Relaxed crystal structures

Ag2MgO4 (I41/amd), relaxed in r2SCAN+U:
{"group": "I4_1/amd", "origin": 2, "cell": {"a": 5.838, "c": 11.018}, "sites": [["Ag", "8c", 0, 0, 0], ["Mg", "4b", 0, 0.25, 0.375], ["O", "16h", 0, 0.0179, 0.7348]]}

SrCu2O4 (I41/amd), relaxed in r2SCAN+U:
{"group": "I4_1/amd", "origin": 2, "cell": {"a": 5.406, "c": 13.489}, "sites": [["Cu", "8c", 0, 0, 0], ["Sr", "4b", 0, 0.25, 0.375], ["O", "16h", 0, 0.0261, 0.766]]}

MgAu2O4 (I41/amd), relaxed in r2SCAN+U:
{"group": "I4_1/amd", "origin": 2, "cell": {"a": 5.861, "c": 11.791}, "sites": [["Au", "8c", 0, 0, 0], ["Mg", "4b", 0, 0.25, 0.375], ["O", "16h", 0, 0.0273, 0.7184]]}

CaAu2O4 (I41/amd), relaxed in r2SCAN+U:
{"group": "I4_1/amd", "origin": 2, "cell": {"a": 6.008, "c": 13.102}, "sites": [["Au", "8c", 0, 0, 0], ["Ca", "4b", 0, 0.25, 0.375], ["O", "16h", 0, 0.0321, 0.7365]]}

CdAu2O4 (I41/amd), relaxed in r2SCAN+U:
{"group": "I4_1/amd", "origin": 2, "cell": {"a": 5.961, "c": 12.38}, "sites": [["Au", "8c", 0, 0, 0], ["Cd", "4b", 0, 0.25, 0.375], ["O", "16h", 0, 0.0263, 0.7416]]}
